Relaxed structures: AgIn with Cu on 2 of 10 Ag sites and Sn on 2 of 10 In sites

The cell and atoms relaxed within their starting symmetry. The learned potential PET-MAD chose the sites of any additives.

The crystal (Ag8Cu2In8Sn2), relaxed in r2SCAN:
{"group": "P-1", "cell": {"a": 7.043, "b": 7.383, "c": 8.471, "alpha": 100.67, "beta": 101.46, "gamma": 97.18}, "sites": [["Ag", "2i", 0.032, 0.6766, 0.2742], ["Ag", "2i", 0.054, 0.6763, 0.6264], ["Ag", "2i", 0.1766, 0.0319, 0.2177], ["Ag", "2i", 0.2866, 0.409, 0.2331], ["Cu", "2i", 0.4353, 0.783, 0.2359], ["In", "1b", 0, 0, 0.5], ["In", "1e", 0.5, 0.5, 0], ["In", "2i", 0.1272, 0.6964, 0.9644], ["In", "2i", 0.3238, 0.4091, 0.596], ["In", "2i", 0.4279, 0.8488, 0.5894], ["Sn", "2i", 0.2579, 0.1013, 0.8979]]}
